Relaxed crystal structures

Rb2SiTe5 (I4/mcm), relaxed in r2SCAN+rVV10:
{"group": "I4/mcm", "cell": {"a": 8.621, "c": 15.364}, "sites": [["Rb", "4a", 0, 0, 0.25], ["Rb", "4c", 0, 0, 0], ["Si", "4b", 0, 0.5, 0.25], ["Te", "4d", 0, 0.5, 0], ["Te", "16l", 0.1648, 0.6648, 0.1478]]}
